Relaxed structures: P63/mmc NbSe2(0001) on P6/mmm NbB2(0001)

7 cells of NbSe2(0001) on 9 of NbB2(0001), with [1-540] along [11-20]; the film is strained by +1.3% and +1.3% in the plane and −0.9% along its normal. The learned potential PET-MAD placed the film on the substrate, for up to three pairs of terminations. DFT then relaxed up to 6 Å on each side of the interface, with the rest of the substrate held and the rest of the film rigid, and the same atoms of each slab alone.

The interface (72 B, 50 Nb and 28 Se atoms), relaxed in r2SCAN+rVV10:
150
Lattice="9.2947 0 0 -4.6474 8.0495 0 0 0 38.4" pbc="T T F"
B 1.547 0.89 7.578
B 4.646 0.89 7.578
B 7.744 0.89 7.578
B -0.001 1.786 7.578
B 3.097 1.786 7.578
B 6.196 1.786 7.578
B -0.002 3.573 7.578
B 3.096 3.573 7.578
B 6.195 3.573 7.578
B -1.55 4.469 7.578
B 1.548 4.469 7.578
B 4.647 4.469 7.578
B -1.551 6.256 7.578
B 1.547 6.256 7.578
B 4.646 6.256 7.578
B -3.099 7.152 7.578
B -0.001 7.152 7.578
B 3.097 7.152 7.578
Nb 1.548 2.68 9.21
Nb 4.646 2.68 9.21
Nb 7.744 2.68 9.21
Nb -0.001 5.363 9.21
Nb 3.097 5.363 9.21
Nb 6.195 5.363 9.21
Nb -1.55 8.046 9.21
Nb 1.548 8.046 9.21
Nb 4.646 8.046 9.21
B 1.548 0.893 10.882
B 4.646 0.893 10.882
B 7.745 0.893 10.882
B 0 1.787 10.882
B 3.098 1.787 10.882
B 6.196 1.787 10.882
B -0.001 3.576 10.882
B 3.097 3.576 10.882
B 6.196 3.576 10.882
B -1.549 4.47 10.882
B 1.549 4.47 10.882
B 4.647 4.47 10.882
B -1.55 6.259 10.882
B 1.548 6.259 10.882
B 4.646 6.259 10.882
B -3.099 7.153 10.882
B 0 7.153 10.882
B 3.098 7.153 10.882
Nb 0 0 12.54
Nb 3.098 0 12.54
Nb 6.196 0 12.54
Nb -1.549 2.683 12.54
Nb 1.549 2.683 12.54
Nb 4.647 2.683 12.54
Nb -3.098 5.366 12.54
Nb 0 5.366 12.54
Nb 3.098 5.366 12.54
B 1.549 0.894 14.2
B 4.647 0.894 14.2
B 7.746 0.894 14.2
B 0 1.789 14.2
B 3.098 1.789 14.2
B 6.196 1.789 14.2
B 0 3.578 14.2
B 3.098 3.578 14.2
B 6.196 3.578 14.2
B -1.549 4.472 14.2
B 1.549 4.472 14.2
B 4.647 4.472 14.2
B -1.549 6.261 14.2
B 1.549 6.261 14.2
B 4.647 6.261 14.2
B -3.098 7.155 14.2
B 0 7.155 14.2
B 3.098 7.155 14.2
Nb 7.74 2.675 15.841
Nb -3.1 5.374 15.845
Nb 0.009 5.362 15.845
Nb 3.104 0.004 15.858
Nb 6.192 0.002 15.853
Nb 1.553 2.677 15.861
Nb 4.638 2.683 15.86
Nb 3.102 5.362 15.861
Nb -4.647 8.047 15.862
B 7.748 0.889 17.539
B 0.002 1.768 17.534
B 6.188 1.791 17.536
B 0.011 3.566 17.523
B 6.184 3.569 17.515
B -1.549 4.47 17.501
B 1.55 4.461 17.542
B 4.629 4.475 17.538
B -1.542 6.274 17.517
B 1.551 6.264 17.544
B 4.645 6.256 17.546
B -3.09 7.157 17.543
B 0.016 7.165 17.535
B 3.097 7.153 17.511
B 1.566 0.888 17.554
B 4.638 0.907 17.553
B 3.097 1.787 17.589
B 3.087 3.561 17.559
Nb -1.523 2.696 19
Nb 6.199 5.327 19.003
Nb -0.029 5.387 19.005
Nb 6.224 0.03 19.064
Nb 1.52 2.669 19.119
Nb 4.667 2.705 19.105
Nb 3.059 5.374 19.077
Nb -1.53 8.021 19.114
Nb 4.649 8.01 19.07
Se 3.091 7.162 21.208
Se 1.674 0.333 21.293
Se 5.086 1.312 21.301
Se 2.507 3.778 21.298
Se -0.962 2.62 21.493
Se 5.807 4.895 21.486
Se -0.257 5.943 21.481
Nb 1.11 2.218 23.002
Nb 4.43 3.303 22.999
Nb 5.043 6.82 23.048
Nb -0.938 7.936 22.999
Nb 7.068 0.985 23.06
Nb 1.786 5.665 23.052
Nb -1.561 4.501 23.178
Se 1.744 0.301 24.635
Se 5.064 1.396 24.633
Se 2.449 3.724 24.628
Se -0.883 2.522 24.699
Se 5.681 4.884 24.696
Se -0.199 6.065 24.705
Se 3.088 7.167 24.687
Se -0.217 0.664 27.669
Se 3.102 1.814 27.669
Se 6.422 2.964 27.669
Se 0.446 4.114 27.669
Se 3.766 5.264 27.669
Se -2.209 6.414 27.669
Se 1.11 7.564 27.669
Nb 7.087 1.047 29.299
Nb 1.112 2.197 29.299
Nb 4.432 3.347 29.299
Nb -1.544 4.497 29.299
Nb 1.776 5.646 29.299
Nb 5.095 6.796 29.299
Nb -0.88 7.946 29.299
Se -0.218 0.661 30.949
Se 3.101 1.811 30.949
Se 6.421 2.961 30.949
Se 0.446 4.111 30.949
Se 3.765 5.261 30.949
Se -2.21 6.411 30.949
Se 1.109 7.561 30.949

The strained slab of P63/mmc NbSe2(0001) alone (14 Nb and 28 Se atoms), relaxed in r2SCAN+rVV10:
42
Lattice="9.2947 0 0 -4.6474 8.0495 0 0 0 23.04" pbc="T T F"
Se 1.751 0.258 6.728
Se 5.07 1.408 6.728
Se -0.905 2.558 6.728
Se 2.415 3.708 6.728
Se 5.734 4.857 6.728
Se -0.241 6.007 6.728
Se 3.079 7.157 6.728
Nb 7.063 1.014 8.389
Nb 1.087 2.164 8.389
Nb 4.407 3.314 8.389
Nb -1.568 4.463 8.389
Nb 1.751 5.613 8.389
Nb 5.071 6.763 8.389
Nb -0.904 7.913 8.389
Se 1.754 0.249 10.028
Se 5.074 1.399 10.028
Se -0.902 2.549 10.028
Se 2.418 3.699 10.028
Se 5.737 4.849 10.028
Se -0.238 5.999 10.028
Se 3.082 7.149 10.028
Se -0.25 0.63 12.988
Se 3.07 1.78 12.988
Se 6.389 2.93 12.988
Se 0.414 4.08 12.988
Se 3.733 5.23 12.988
Se -2.242 6.38 12.988
Se 1.078 7.53 12.988
Nb 7.055 1.013 14.618
Nb 1.079 2.163 14.618
Nb 4.399 3.313 14.618
Nb -1.576 4.463 14.618
Nb 1.743 5.613 14.618
Nb 5.063 6.763 14.618
Nb -0.912 7.912 14.618
Se -0.251 0.627 16.268
Se 3.069 1.777 16.268
Se 6.388 2.927 16.268
Se 0.413 4.077 16.268
Se 3.733 5.227 16.268
Se -2.243 6.377 16.268
Se 1.077 7.527 16.268
